Relaxed structures: amorphous Sn56Zn23In21 oxide

A learned potential made each cell by melting and quenching, and DFT then relaxed it at 0 K.

A cell of the glass, with its volume free (In8O62Sn21Zn8), relaxed in r2SCAN+rVV10:
99
Lattice="10.8781 0 0 0 10.8781 0 0 0 10.8781" pbc="T T T"
In 3.685 10.232 0.05
O 7.932 7.738 0.136
O 3.196 1.377 0.376
Zn 4.07 3.121 0.525
O 6.128 2.226 0.73
O 10.353 8.489 0.673
Zn 6.067 7.979 0.826
Sn 1.296 1.83 0.909
O 5.671 9.992 0.896
Zn 1.205 5.339 1.124
O 10.129 1.925 1.211
O 10.143 5.409 1.238
O 2.55 9.02 1.261
O 7.508 5.263 1.358
O 1.933 3.529 1.688
Zn 5.618 5.381 1.773
Sn 0.682 9.695 1.755
O 4.792 7.067 2.023
Zn 8.961 8.476 2.061
O 4.76 3.769 2.464
O 1.471 0.559 2.576
O 7.155 8.383 2.646
O 7.472 0.69 2.688
O 2.239 5.913 2.703
Sn 3.028 7.678 2.729
Sn 6.257 2.388 2.844
O 9.868 10.193 2.764
O 8.207 3.093 2.904
Sn 8.945 5.009 2.862
Sn 9.357 1.322 2.961
In 6.038 10.079 3.045
O 4.899 0.928 3.278
O 1.172 8.462 3.411
In 2.862 4.106 3.496
O 9.49 7.092 3.573
O 3.953 9.306 3.583
O 10.552 4.198 3.711
In 2.979 0.42 3.981
O 7.277 5.558 3.963
In 7.599 7.603 4.556
O 3.02 2.365 4.718
O 10.165 1.504 4.767
O 6.312 2.85 4.884
Sn 10.75 8.114 4.959
O 6.255 9.248 5.053
O 3.298 7.23 5.235
O 4.685 4.797 5.339
O 1.918 4.851 5.264
Sn 4.375 8.805 5.54
O 8.987 9.019 5.517
Sn 10.858 4.583 5.571
Sn 6.786 4.755 5.726
O 0.603 9.755 5.94
O 3.283 10.413 5.943
Sn 4.529 2.803 5.953
Sn 9.895 0.069 6.107
O 8.793 4.433 6.188
O 10.63 6.519 6.191
O 7.991 0.478 6.429
O 6.848 6.729 6.399
Sn 3.24 5.678 6.552
Zn 7.251 9.65 6.738
O 5.19 1.204 6.91
Zn 7.075 1.838 7.248
O 3.305 3.692 7.294
O 6.309 3.633 7.379
O 5.104 8.996 7.429
O 0.212 3.955 7.493
Sn 3.974 10.816 7.83
In 9.349 5.349 7.941
O 10.282 0.762 8.039
O 4.741 5.964 7.958
O 2.3 1.225 8.078
O 2.197 6.281 8.162
Sn 6.167 7.362 8.34
O 7.676 8.759 8.417
Sn 1.799 3.184 8.497
O 10.865 8.991 8.786
Sn 0.991 10.716 8.865
O 7.408 5.873 9.025
O 2.741 9.69 9.018
O 7.386 1.886 9.241
Zn 0.992 7.333 9.3
O 9.955 6.697 9.384
O 5.078 0.159 9.478
In 6.614 3.895 9.49
O 8.872 4.017 9.727
Sn 3.643 5.945 9.748
In 9.449 1.923 9.932
O 0.596 2.432 9.914
Sn 9.163 8.856 9.854
O 2.81 4.051 9.954
O 5.012 7.574 10.023
O 8.541 10.733 10.482
Sn 6.639 0.546 10.653
O 5.138 4.755 10.683
Sn 8.723 5.843 10.775
O 2.067 6.632 10.795
O 0.826 10.86 10.876

A cell of the glass, with its volume free (In8O63Sn21Zn9), relaxed in r2SCAN+rVV10:
101
Lattice="10.8438 0 0 0 10.8438 0 0 0 10.8438" pbc="T T T"
O 5.836 2.781 0.003
O 6.14 8.623 0.005
O 0.237 4.085 0.109
Sn 3.597 5.984 0.123
Sn 6.384 4.743 0.245
In 9.207 10.06 0.324
O 8.846 2.815 0.381
Zn 2.357 10.186 0.357
Sn 3.822 2.216 0.528
O 7.87 6.242 0.543
O 7.451 0.311 0.701
Sn 0.084 2.132 0.702
O 1.972 1.422 0.84
Sn 5.703 10.386 1.006
Sn 0.522 6.735 1.061
Zn 9.145 4.549 1.183
O 3.941 4.09 1.262
O 10.836 8.641 1.338
Zn 7.279 2.119 1.374
O 5.231 6.184 1.458
O 2.376 6.577 1.581
Sn 6.677 7.544 1.649
O 10.268 0.333 1.851
O 4.891 1.187 1.991
O 7.307 4.167 2.065
O 8.186 8.824 2.127
O 2.481 9.622 2.191
O 10.142 5.781 2.26
O 10.326 2.914 2.544
O 5.566 9.228 2.61
O 1.778 4.193 2.681
Sn 0.643 9.777 2.906
O 7.785 1.859 3.262
Sn 3.593 4.462 3.265
Zn 3.823 9.372 3.514
Sn 9.67 1.326 3.606
Sn 0.176 4.52 3.684
O 6.785 7.246 3.741
O 0.858 0.763 3.85
Zn 5.156 1.345 3.938
O 5.47 4.771 3.941
Sn 7.289 3.832 4.104
Sn 7.669 9.094 4.059
O 9.556 10.087 4.182
O 3.618 2.717 4.312
O 3.404 6.024 4.544
O 9.244 4.201 4.672
O 0.242 6.231 4.749
O 1.075 8.936 4.71
O 3.737 0.117 4.798
Sn 5.402 6.497 5.071
O 6.587 10.426 5.074
Sn 2.115 1.549 5.184
O 6.268 2.47 5.191
O 0.825 3.214 5.213
O 4.405 8.341 5.152
In 1.937 7.164 5.507
O 9.407 1.548 5.584
O 7.297 5.39 5.657
O 8.416 8.2 5.739
In 9.395 6.38 6.016
Sn 10.534 9.892 6.059
Zn 4.605 2.704 6.317
Sn 4.859 9.983 6.296
Sn 10.093 3.251 6.478
O 1.066 0.345 6.596
In 7.431 1.161 6.551
O 2.828 2.188 6.914
O 5.338 0.913 7.088
O 5.315 6.302 7.056
O 8.89 10.44 7.144
O 8.186 3.25 7.241
O 10.711 8.235 7.185
O 10.46 5.097 7.25
O 2.318 6.643 7.435
Sn 6.883 4.978 7.665
O 6.141 9.062 7.719
O 3.451 9.646 7.719
O 5.283 3.763 7.782
Sn 8.104 8.732 7.789
O 8.161 6.664 7.977
Zn 3.869 5.39 8.053
In 2.383 0.641 8.323
O 10.645 2.759 8.378
O 7.312 1.232 8.743
In 1.466 8.134 8.666
Zn 5.508 2.036 8.873
In 0.711 4.692 9.007
Sn 8.789 2.404 9.262
In 4.73 8.809 9.27
O 3.604 1.981 9.431
O 7.702 4.385 9.478
O 2.683 4.862 9.534
O 1.425 10.034 9.544
O 5.236 5.724 9.745
O 8.821 8.716 9.651
Zn 8.904 6.751 9.816
O 0.113 6.685 9.928
O 3.141 7.73 10.021
O 10.072 0.91 10.12
O 4.227 10.521 10.556

A cell of the glass, with its volume free (In8O63Sn21Zn9), relaxed in r2SCAN+rVV10:
101
Lattice="10.9618 0 0 0 10.9618 0 0 0 10.9618" pbc="T T T"
Sn 4.503 1.573 0.095
O 10.275 5.207 0.295
O 2.782 9.122 0.32
In 8.63 4.015 0.446
Sn 2.961 4.652 0.39
O 7.316 5.558 0.449
Sn 1.559 10.649 0.572
O 9.731 7.741 0.812
O 8.026 10.367 0.842
O 2.872 1.09 1.119
O 10.802 0.883 1.181
O 1.937 6.12 1.236
O 5.84 2.044 1.467
Sn 9.807 9.7 1.511
O 6.203 7.799 1.557
O 4.857 5.58 1.682
O 8.452 2.548 1.795
In 8.14 6.951 1.87
Zn 7.219 0.795 1.975
O 3.177 3.595 2.116
In 0.179 5.469 2.155
O 0.539 3.293 2.471
In 5.249 3.653 2.547
O 0.602 9.818 2.603
Sn 10.06 1.955 2.782
O 9.108 5.347 2.787
O 8.796 8.719 2.981
Sn 5.251 7.002 3.157
O 8.732 0.623 3.483
Sn 2.186 2.596 3.525
O 3.573 7.908 3.477
O 2.643 0.583 3.824
O 6.191 0.754 3.866
O 6.675 3.887 4.035
O 0.772 6.115 3.979
O 7.077 6.997 4.069
O 0.283 1.354 4.413
O 4.185 2.773 4.39
O 4.377 5.595 4.526
Sn 2.497 6.652 4.593
Sn 0.884 10.336 4.555
Sn 4.423 0.717 4.732
In 8.382 5.045 4.706
Sn 7.685 1.604 4.945
Sn 8.611 8.275 4.852
O 9.228 3.037 4.957
O 1.553 3.6 5.115
O 1.645 8.477 5.29
O 4.577 9.781 5.404
O 9.966 9.762 5.362
O 9.5 6.661 5.56
Sn 5.435 4.224 5.673
Sn 0.015 2.691 6.172
O 6.366 2.492 6.254
O 7.551 0.226 6.397
O 7.052 5.28 6.377
O 1.722 10.768 6.384
O 2.153 6.215 6.59
Sn 3.04 9.139 6.599
O 4.12 1.102 6.674
O 7.736 8.51 6.655
Zn 5.899 9.092 6.722
Zn 2.355 4.202 6.856
In 0.1 6.72 6.946
O 4.437 7.746 7.002
O 9.903 1.32 7.205
O 10.951 4.487 7.189
Sn 9.256 10.296 7.247
O 4.289 4.359 7.349
O 1.587 2.495 7.496
Sn 5.841 1.158 7.757
In 7.62 6.649 7.91
O 10.458 8.77 7.863
Sn 2.481 0.858 8.086
Zn 4.169 6.27 8.153
O 5.937 10.23 8.305
O 3.018 9.866 8.441
O 9.537 6.245 8.544
Zn 8.727 1.83 8.806
O 6.82 2.388 8.999
Zn 5.539 3.876 8.994
O 6.05 5.765 8.988
O 4.173 1.523 9.07
O 8.534 10.861 9.052
In 0.006 4.784 9.327
O 0.895 6.884 9.345
O 8.121 8.173 9.513
Sn 10.133 7.937 9.745
O 1.383 0.736 9.764
O 9.731 3.02 9.858
O 5.599 8.282 9.93
Zn 4.155 9.524 9.977
O 3.697 6.217 10.123
Sn 7.05 9.798 10.054
O 1.608 3.728 10.224
Zn 0.413 2.183 10.585
O 4.559 3.618 10.682
Zn 2.114 7.438 10.766
O 10.931 9.606 10.75
Sn 5.645 6.548 10.891
O 5.454 10.778 10.889
